Relaxed structures from a DFT study of Si on Al's site at the threading edge (a-type) dislocation in AlN (P63mc)

They can include metastable forms and reference structures, such as a clean host or a free molecule. Learned potentials proposed many of the starting structures, and made any amorphous part.

The defect in the dipole's cell (Al339N340Si, charge +1), relaxed in r2SCAN:
680
Lattice="26.4386 0 -0.0002 1.6211 26.9622 -0.0001 0 0 9.9566" pbc="T T T"
Al 25.13 16.321 0.003
Al 20.962 19.159 0.032
Al 26.346 19.28 0.01
Al 2.866 19.494 0.001
Si 20.199 21.916 0.001
Al 24.201 21.945 0.05
Al 23.617 18.735 0.095
N 20.078 21.981 1.73
N 8.992 9.062 1.817
N 22.224 16.221 1.838
N 18.895 0.205 1.896
N 22.16 0.154 1.897
N 25.458 0.245 1.899
N 2.348 0.411 1.897
N 15.583 0.378 1.891
N 5.675 0.585 1.897
N 12.265 0.568 1.894
N 8.972 0.661 1.896
N 20.552 2.828 1.892
N 23.785 2.828 1.893
N 0.619 2.925 1.895
N 17.307 2.913 1.893
N 3.936 3.091 1.896
N 14.009 3.085 1.893
N 7.301 3.298 1.898
N 10.654 3.3 1.897
N 18.998 5.528 1.889
N 22.177 5.482 1.889
N 25.364 5.516 1.891
N 2.151 5.636 1.895
N 15.793 5.651 1.893
N 5.446 5.85 1.903
N 12.511 5.868 1.901
N 8.987 6.247 1.928
N 20.659 8.195 1.881
N 23.723 8.182 1.882
N 17.618 8.301 1.88
N 26.778 8.267 1.882
N 3.341 8.451 1.879
N 14.635 8.486 1.876
N 6.22 8.739 1.854
N 11.767 8.763 1.852
N 22.2 10.885 1.875
N 25.186 10.93 1.876
N 19.222 10.973 1.874
N 1.696 11.109 1.878
N 16.287 11.169 1.875
N 4.599 11.362 1.871
N 13.385 11.397 1.867
N 7.494 11.618 1.855
N 10.489 11.629 1.853
N 20.735 13.625 1.868
N 23.685 13.585 1.87
N 26.604 13.765 1.879
N 17.832 13.856 1.875
N 3.069 14.016 1.878
N 14.917 14.067 1.872
N 5.996 14.233 1.87
N 8.991 14.314 1.866
N 11.987 14.255 1.866
N 25.094 16.398 1.878
N 19.373 16.534 1.878
N 1.537 16.673 1.884
N 16.454 16.746 1.872
N 4.479 16.876 1.88
N 13.502 16.91 1.872
N 7.478 16.984 1.875
N 10.501 16.994 1.872
N 23.581 19.005 1.873
N 21.013 19.201 1.916
N 26.35 19.314 1.89
N 18.087 19.408 1.859
N 2.868 19.508 1.888
N 5.906 19.629 1.883
N 15.101 19.558 1.875
N 8.981 19.679 1.88
N 12.056 19.654 1.877
N 23.989 21.782 1.896
N 27.344 22.031 1.902
N 16.925 22.133 1.883
N 4.159 22.203 1.895
N 7.368 22.306 1.89
N 10.555 22.329 1.886
N 13.736 22.268 1.884
N 22.126 24.428 1.898
N 25.477 24.512 1.908
N 18.764 24.65 1.893
N 2.387 24.705 1.901
N 15.462 24.829 1.89
N 5.692 24.87 1.896
N 12.201 24.949 1.891
N 8.956 24.963 1.893
Al 22.528 20.507 2.439
Al 18.489 21.172 2.408
Al 20.381 23.69 2.414
Al 18.916 2.021 2.47
Al 22.167 1.972 2.472
Al 25.439 2.05 2.475
Al 2.31 2.207 2.475
Al 15.624 2.181 2.47
Al 5.648 2.389 2.474
Al 12.298 2.378 2.471
Al 8.976 2.478 2.472
Al 20.577 4.63 2.474
Al 23.776 4.631 2.474
Al 0.563 4.721 2.476
Al 17.369 4.716 2.473
Al 3.837 4.88 2.478
Al 14.111 4.881 2.475
Al 7.195 5.09 2.498
Al 10.755 5.097 2.494
Al 19.104 7.326 2.477
Al 22.187 7.279 2.477
Al 25.278 7.313 2.479
Al 1.91 7.427 2.482
Al 16.053 7.447 2.478
Al 4.911 7.617 2.483
Al 13.07 7.636 2.479
Al 7.742 7.926 2.487
Al 10.253 7.94 2.488
Al 20.686 9.985 2.478
Al 23.706 9.97 2.479
Al 17.695 10.097 2.476
Al 26.714 10.058 2.48
Al 3.232 10.247 2.478
Al 14.755 10.288 2.473
Al 6.133 10.515 2.472
Al 11.858 10.539 2.469
Al 8.994 10.761 2.468
Al 22.2 12.658 2.478
Al 25.19 12.705 2.482
Al 19.223 12.756 2.476
Al 1.692 12.9 2.48
Al 16.306 12.969 2.472
Al 4.599 13.149 2.475
Al 13.394 13.185 2.47
Al 7.513 13.368 2.475
Al 10.476 13.379 2.473
Al 23.697 15.334 2.486
Al 20.719 15.384 2.478
Al 26.618 15.543 2.488
Al 17.842 15.653 2.472
Al 3.073 15.806 2.481
Al 14.926 15.859 2.471
Al 6.008 16.006 2.478
Al 11.979 16.028 2.473
Al 8.992 16.083 2.475
Al 22.211 17.916 2.493
Al 25.064 18.154 2.52
Al 19.47 18.339 2.467
Al 1.461 18.463 2.489
Al 16.543 18.538 2.467
Al 4.425 18.659 2.481
Al 13.549 18.693 2.47
Al 7.457 18.763 2.475
Al 10.511 18.774 2.472
Al 25.813 21.037 2.498
Al 2.602 21.276 2.48
Al 15.284 21.338 2.462
Al 5.797 21.41 2.474
Al 12.124 21.438 2.468
Al 8.967 21.463 2.471
Al 23.824 23.611 2.485
Al 27.212 23.817 2.481
Al 17.06 23.923 2.46
Al 4.083 23.989 2.476
Al 7.344 24.095 2.473
Al 10.572 24.12 2.47
Al 13.798 24.06 2.466
Al 22.138 26.274 2.466
Al 25.448 26.333 2.477
Al 18.821 26.445 2.465
Al 2.343 26.5 2.476
Al 15.504 26.63 2.466
Al 5.666 26.666 2.473
Al 8.956 26.764 2.471
Al 12.219 26.752 2.469
N 7.71 7.836 4.34
N 10.284 7.844 4.34
N 8.995 10.731 4.326
N 10.469 13.359 4.349
N 22.233 17.875 4.336
N 19.452 18.291 4.347
N 20.408 23.71 4.345
N 18.915 2.035 4.382
N 22.167 1.986 4.383
N 25.44 2.072 4.384
N 2.31 2.234 4.385
N 15.624 2.199 4.382
N 5.652 2.416 4.389
N 12.296 2.4 4.386
N 8.977 2.5 4.388
N 20.579 4.639 4.378
N 23.776 4.643 4.378
N 0.559 4.737 4.38
N 17.373 4.726 4.378
N 3.832 4.902 4.384
N 14.118 4.897 4.382
N 7.213 5.123 4.391
N 10.745 5.125 4.39
N 19.109 7.322 4.369
N 22.187 7.279 4.371
N 25.274 7.313 4.371
N 1.896 7.421 4.369
N 16.069 7.435 4.366
N 4.88 7.593 4.362
N 13.103 7.608 4.36
N 20.684 9.975 4.366
N 23.708 9.963 4.367
N 26.718 10.047 4.367
N 17.69 10.08 4.364
N 3.237 10.229 4.365
N 14.751 10.266 4.362
N 6.137 10.488 4.353
N 11.855 10.509 4.351
N 22.198 12.646 4.363
N 19.209 12.736 4.361
N 25.201 12.692 4.365
N 1.704 12.884 4.368
N 16.293 12.946 4.363
N 4.612 13.129 4.363
N 13.382 13.164 4.359
N 7.521 13.349 4.35
N 23.704 15.315 4.36
N 20.709 15.359 4.356
N 26.619 15.533 4.37
N 17.829 15.627 4.361
N 3.078 15.79 4.37
N 14.917 15.842 4.362
N 6.013 15.994 4.363
N 11.973 16.015 4.359
N 8.992 16.073 4.359
N 25.022 18.15 4.375
N 1.435 18.452 4.379
N 16.551 18.526 4.364
N 4.413 18.653 4.375
N 13.553 18.687 4.365
N 7.453 18.762 4.37
N 10.511 18.772 4.367
N 22.46 20.613 4.386
N 25.746 21.058 4.422
N 18.525 21.165 4.353
N 2.574 21.287 4.396
N 15.307 21.343 4.377
N 5.787 21.42 4.383
N 12.133 21.446 4.375
N 8.967 21.472 4.377
N 23.82 23.619 4.4
N 27.199 23.838 4.395
N 17.073 23.936 4.379
N 4.077 24.011 4.388
N 7.344 24.114 4.383
N 10.575 24.136 4.379
N 13.805 24.075 4.378
N 22.139 26.287 4.387
N 25.447 26.351 4.39
N 2.342 26.527 4.388
N 18.825 26.46 4.382
N 15.506 26.65 4.382
N 5.668 26.693 4.387
N 8.959 26.786 4.384
N 12.22 26.772 4.383
Al 10.652 3.326 4.949
Al 5.435 5.86 4.938
Al 12.523 5.875 4.935
Al 8.987 6.306 4.858
Al 8.993 9.002 4.938
Al 18.761 24.672 4.948
Al 18.892 0.237 4.957
Al 22.165 0.187 4.961
Al 25.466 0.279 4.963
Al 2.353 0.444 4.963
Al 15.576 0.406 4.958
Al 5.678 0.612 4.96
Al 12.26 0.593 4.956
Al 8.971 0.683 4.957
Al 17.305 2.938 4.957
Al 20.553 2.85 4.959
Al 23.79 2.854 4.961
Al 0.622 2.953 4.96
Al 3.938 3.12 4.958
Al 14.007 3.111 4.955
Al 7.301 3.327 4.951
Al 19.002 5.539 4.958
Al 22.178 5.495 4.96
Al 25.363 5.531 4.959
Al 2.143 5.65 4.955
Al 15.802 5.661 4.952
Al 20.659 8.192 4.963
Al 23.723 8.18 4.964
Al 17.62 8.292 4.962
Al 26.777 8.262 4.965
Al 3.336 8.437 4.964
Al 14.641 8.468 4.96
Al 6.224 8.704 4.954
Al 11.762 8.725 4.952
Al 22.198 10.871 4.968
Al 25.194 10.916 4.97
Al 19.213 10.955 4.965
Al 1.707 11.091 4.967
Al 16.276 11.145 4.961
Al 4.614 11.338 4.963
Al 13.372 11.371 4.959
Al 7.507 11.588 4.958
Al 10.478 11.598 4.957
Al 20.723 13.599 4.97
Al 23.691 13.561 4.975
Al 26.618 13.744 4.971
Al 17.814 13.825 4.961
Al 3.088 13.992 4.968
Al 14.9 14.041 4.961
Al 6.012 14.211 4.964
Al 11.973 14.232 4.961
Al 8.992 14.297 4.96
Al 22.218 16.186 4.993
Al 25.092 16.374 4.982
Al 19.357 16.487 4.96
Al 1.547 16.651 4.977
Al 16.443 16.719 4.962
Al 4.488 16.858 4.971
Al 13.493 16.891 4.963
Al 7.481 16.972 4.966
Al 10.497 16.982 4.963
Al 23.517 18.987 5.028
Al 21.012 19.069 4.95
Al 26.317 19.291 5
Al 18.105 19.372 4.968
Al 2.851 19.495 4.98
Al 15.105 19.544 4.963
Al 5.9 19.625 4.971
Al 12.056 19.649 4.964
Al 8.979 19.678 4.966
Al 23.94 21.806 5.027
Al 20.088 22.011 4.985
Al 16.936 22.145 4.955
Al 27.332 22.051 4.988
Al 4.155 22.219 4.973
Al 7.368 22.319 4.966
Al 10.555 22.339 4.963
Al 13.738 22.279 4.961
Al 22.137 24.47 4.956
Al 25.485 24.546 4.969
Al 2.391 24.736 4.97
Al 5.695 24.896 4.966
Al 15.457 24.852 4.957
Al 8.957 24.983 4.962
Al 12.198 24.968 4.959
N 6.22 8.739 6.833
N 11.767 8.762 6.83
N 8.992 9.062 6.795
N 4.599 11.362 6.849
N 13.384 11.397 6.846
N 7.494 11.618 6.833
N 10.488 11.629 6.832
N 20.734 13.629 6.848
N 5.996 14.233 6.848
N 8.991 14.314 6.844
N 11.987 14.255 6.845
N 19.357 16.518 6.848
N 20.934 19.16 6.806
N 20.272 21.893 6.816
N 18.895 0.205 6.873
N 22.16 0.16 6.877
N 25.461 0.25 6.876
N 2.348 0.411 6.875
N 15.59 0.365 6.872
N 5.675 0.584 6.875
N 12.267 0.565 6.872
N 8.972 0.66 6.875
N 20.551 2.828 6.87
N 23.786 2.83 6.872
N 0.62 2.926 6.873
N 17.307 2.912 6.87
N 3.937 3.091 6.874
N 14.011 3.081 6.872
N 7.301 3.298 6.876
N 10.655 3.298 6.875
N 18.997 5.528 6.868
N 22.177 5.483 6.867
N 25.364 5.517 6.869
N 2.151 5.636 6.874
N 15.793 5.651 6.872
N 5.446 5.85 6.881
N 12.512 5.866 6.88
N 8.987 6.247 6.907
N 20.659 8.196 6.86
N 23.723 8.183 6.861
N 17.618 8.301 6.859
N 26.778 8.268 6.861
N 3.341 8.451 6.857
N 14.635 8.486 6.854
N 22.199 10.887 6.854
N 25.186 10.932 6.856
N 19.222 10.974 6.853
N 1.696 11.109 6.856
N 16.286 11.167 6.853
N 23.682 13.591 6.851
N 26.604 13.764 6.855
N 17.828 13.85 6.852
N 3.07 14.016 6.857
N 14.916 14.066 6.85
N 22.215 16.25 6.853
N 25.095 16.395 6.855
N 1.539 16.674 6.865
N 16.45 16.744 6.852
N 4.479 16.876 6.858
N 13.501 16.91 6.85
N 7.478 16.984 6.853
N 10.5 16.994 6.851
N 23.561 19.066 6.865
N 26.345 19.318 6.876
N 18.08 19.406 6.855
N 2.863 19.506 6.865
N 5.904 19.628 6.861
N 15.099 19.558 6.851
N 8.98 19.679 6.858
N 12.056 19.654 6.855
N 23.925 21.826 6.928
N 27.319 22.027 6.892
N 16.968 22.122 6.86
N 4.153 22.202 6.875
N 7.367 22.305 6.868
N 10.557 22.328 6.865
N 13.746 22.267 6.864
N 22.124 24.444 6.886
N 25.48 24.528 6.885
N 18.796 24.611 6.866
N 2.384 24.704 6.88
N 15.471 24.821 6.867
N 5.69 24.869 6.874
N 12.203 24.947 6.869
N 8.956 24.962 6.871
Al 18.914 2.02 7.448
Al 15.627 2.174 7.448
Al 12.299 2.376 7.449
Al 6.133 10.515 7.45
Al 11.858 10.538 7.448
Al 8.994 10.761 7.447
Al 13.393 13.185 7.449
Al 14.922 15.859 7.449
Al 22.233 18 7.437
Al 25.019 18.171 7.444
Al 16.533 18.536 7.446
Al 13.547 18.694 7.448
Al 21.856 20.758 7.41
Al 25.716 21.04 7.421
Al 18.524 21.153 7.421
Al 2.584 21.275 7.449
Al 15.3 21.335 7.438
Al 12.128 21.438 7.446
Al 8.967 21.463 7.449
Al 23.837 23.621 7.441
Al 20.418 23.682 7.427
Al 17.071 23.915 7.437
Al 10.573 24.12 7.448
Al 13.802 24.059 7.445
Al 22.139 26.28 7.445
Al 25.452 26.341 7.446
Al 18.832 26.427 7.442
Al 15.507 26.624 7.445
Al 8.957 26.763 7.449
Al 12.22 26.75 7.447
Al 22.166 1.975 7.45
Al 25.441 2.053 7.452
Al 2.31 2.207 7.453
Al 5.648 2.389 7.452
Al 8.977 2.477 7.45
Al 20.576 4.631 7.452
Al 23.776 4.632 7.453
Al 0.564 4.722 7.455
Al 17.369 4.715 7.451
Al 3.837 4.88 7.457
Al 14.112 4.879 7.453
Al 7.196 5.09 7.476
Al 10.757 5.096 7.472
Al 19.103 7.327 7.455
Al 22.187 7.28 7.456
Al 25.278 7.313 7.457
Al 1.91 7.428 7.46
Al 16.053 7.447 7.456
Al 4.911 7.617 7.461
Al 13.07 7.635 7.458
Al 7.742 7.925 7.465
Al 10.253 7.94 7.467
Al 20.686 9.985 7.456
Al 23.706 9.971 7.457
Al 17.695 10.097 7.455
Al 26.713 10.06 7.458
Al 3.232 10.247 7.455
Al 14.754 10.287 7.451
Al 22.199 12.661 7.457
Al 25.189 12.71 7.458
Al 19.222 12.757 7.454
Al 1.691 12.899 7.456
Al 16.304 12.965 7.451
Al 4.6 13.149 7.454
Al 7.513 13.368 7.453
Al 10.475 13.379 7.451
Al 23.695 15.348 7.46
Al 20.716 15.393 7.455
Al 26.615 15.544 7.457
Al 17.833 15.643 7.451
Al 3.073 15.807 7.458
Al 6.008 16.007 7.456
Al 11.978 16.028 7.451
Al 8.992 16.083 7.453
Al 19.441 18.302 7.452
Al 1.449 18.465 7.465
Al 4.421 18.66 7.457
Al 7.456 18.764 7.453
Al 10.51 18.774 7.45
Al 5.793 21.409 7.451
Al 27.203 23.816 7.451
Al 4.08 23.988 7.453
Al 7.344 24.095 7.451
Al 2.342 26.5 7.452
Al 5.666 26.666 7.451
N 19.109 7.322 9.347
N 22.187 7.279 9.349
N 25.273 7.313 9.349
N 1.896 7.421 9.347
N 16.07 7.435 9.345
N 4.881 7.592 9.34
N 13.103 7.607 9.338
N 7.71 7.836 9.318
N 10.284 7.844 9.318
N 20.684 9.977 9.344
N 23.707 9.964 9.345
N 26.718 10.047 9.345
N 17.69 10.081 9.343
N 3.239 10.227 9.343
N 14.751 10.265 9.341
N 6.138 10.487 9.331
N 11.855 10.509 9.329
N 8.996 10.73 9.304
N 19.211 12.74 9.34
N 22.197 12.651 9.341
N 25.199 12.695 9.343
N 1.711 12.875 9.345
N 16.293 12.945 9.341
N 4.615 13.128 9.341
N 13.382 13.164 9.337
N 7.522 13.349 9.329
N 10.47 13.359 9.327
N 23.701 15.33 9.337
N 20.703 15.373 9.332
N 26.645 15.508 9.343
N 17.827 15.626 9.341
N 3.087 15.788 9.348
N 14.917 15.844 9.34
N 6.017 15.993 9.342
N 11.974 16.015 9.337
N 8.994 16.073 9.337
N 22.204 17.967 9.314
N 25.095 18.089 9.329
N 19.451 18.284 9.341
N 16.549 18.532 9.34
N 13.554 18.689 9.344
N 7.457 18.762 9.348
N 10.513 18.772 9.345
N 21.522 20.875 9.34
N 18.914 2.028 9.36
N 22.164 1.985 9.362
N 25.442 2.078 9.362
N 2.311 2.236 9.363
N 15.628 2.193 9.359
N 5.652 2.417 9.367
N 12.297 2.4 9.364
N 8.977 2.5 9.366
N 20.578 4.639 9.356
N 23.775 4.643 9.357
N 0.56 4.739 9.358
N 17.374 4.724 9.357
N 3.832 4.902 9.363
N 14.119 4.895 9.36
N 7.214 5.123 9.369
N 10.745 5.125 9.368
N 1.456 18.449 9.357
N 4.422 18.652 9.353
N 25.759 21.049 9.381
N 18.577 21.213 9.359
N 2.583 21.285 9.37
N 15.319 21.344 9.351
N 5.79 21.42 9.361
N 12.136 21.446 9.353
N 8.968 21.472 9.355
N 20.39 23.613 9.368
N 23.856 23.657 9.381
N 27.204 23.843 9.374
N 17.068 23.938 9.353
N 4.079 24.012 9.366
N 7.344 24.115 9.361
N 10.575 24.136 9.358
N 13.805 24.075 9.356
N 22.131 26.268 9.367
N 18.833 26.435 9.356
N 25.454 26.372 9.365
N 2.343 26.531 9.366
N 15.506 26.649 9.359
N 5.668 26.694 9.365
N 8.959 26.786 9.362
N 12.22 26.772 9.361
Al 8.987 6.306 9.836
Al 18.889 0.229 9.938
Al 22.162 0.186 9.939
Al 25.472 0.29 9.942
Al 2.355 0.447 9.941
Al 15.58 0.399 9.934
Al 5.679 0.612 9.938
Al 12.26 0.594 9.934
Al 8.971 0.683 9.935
Al 20.551 2.849 9.938
Al 17.306 2.936 9.936
Al 23.788 2.854 9.938
Al 0.623 2.956 9.939
Al 3.938 3.121 9.936
Al 14.008 3.109 9.932
Al 7.302 3.328 9.929
Al 10.653 3.326 9.927
Al 19.002 5.539 9.936
Al 22.177 5.495 9.938
Al 25.362 5.531 9.938
Al 2.143 5.65 9.934
Al 15.802 5.661 9.93
Al 5.435 5.86 9.916
Al 12.524 5.874 9.913
Al 20.659 8.193 9.941
Al 23.722 8.181 9.943
Al 17.621 8.292 9.94
Al 26.776 8.262 9.943
Al 3.337 8.436 9.942
Al 14.641 8.468 9.939
Al 6.225 8.704 9.932
Al 11.763 8.725 9.93
Al 8.994 9.002 9.917
Al 22.198 10.874 9.946
Al 25.193 10.917 9.947
Al 19.213 10.957 9.943
Al 1.71 11.086 9.945
Al 16.276 11.145 9.94
Al 4.615 11.337 9.941
Al 13.372 11.371 9.937
Al 7.507 11.588 9.937
Al 10.478 11.598 9.935
Al 20.723 13.606 9.947
Al 17.813 13.826 9.941
Al 3.091 13.989 9.945
Al 14.9 14.042 9.939
Al 6.013 14.211 9.942
Al 11.974 14.233 9.939
Al 8.993 14.296 9.939
Al 22.205 16.212 9.936
Al 19.349 16.493 9.947
Al 16.443 16.721 9.94
Al 4.494 16.858 9.949
Al 13.493 16.892 9.941
Al 7.484 16.972 9.944
Al 10.498 16.982 9.941
Al 18.105 19.377 9.94
Al 15.106 19.548 9.944
Al 5.906 19.625 9.949
Al 12.057 19.65 9.942
Al 8.981 19.678 9.944
Al 4.162 22.22 9.949
Al 16.944 22.157 9.943
Al 7.37 22.319 9.944
Al 10.557 22.339 9.94
Al 13.742 22.279 9.937
Al 22.145 24.452 9.947
Al 18.75 24.645 9.947
Al 2.399 24.742 9.948
Al 5.697 24.897 9.944
Al 15.455 24.853 9.936
Al 8.958 24.983 9.94
Al 12.198 24.968 9.937
Al 23.688 13.567 9.951
Al 26.628 13.728 9.95
Al 1.558 16.646 9.952
Al 27.368 22.057 9.953
Al 25.516 24.591 9.951
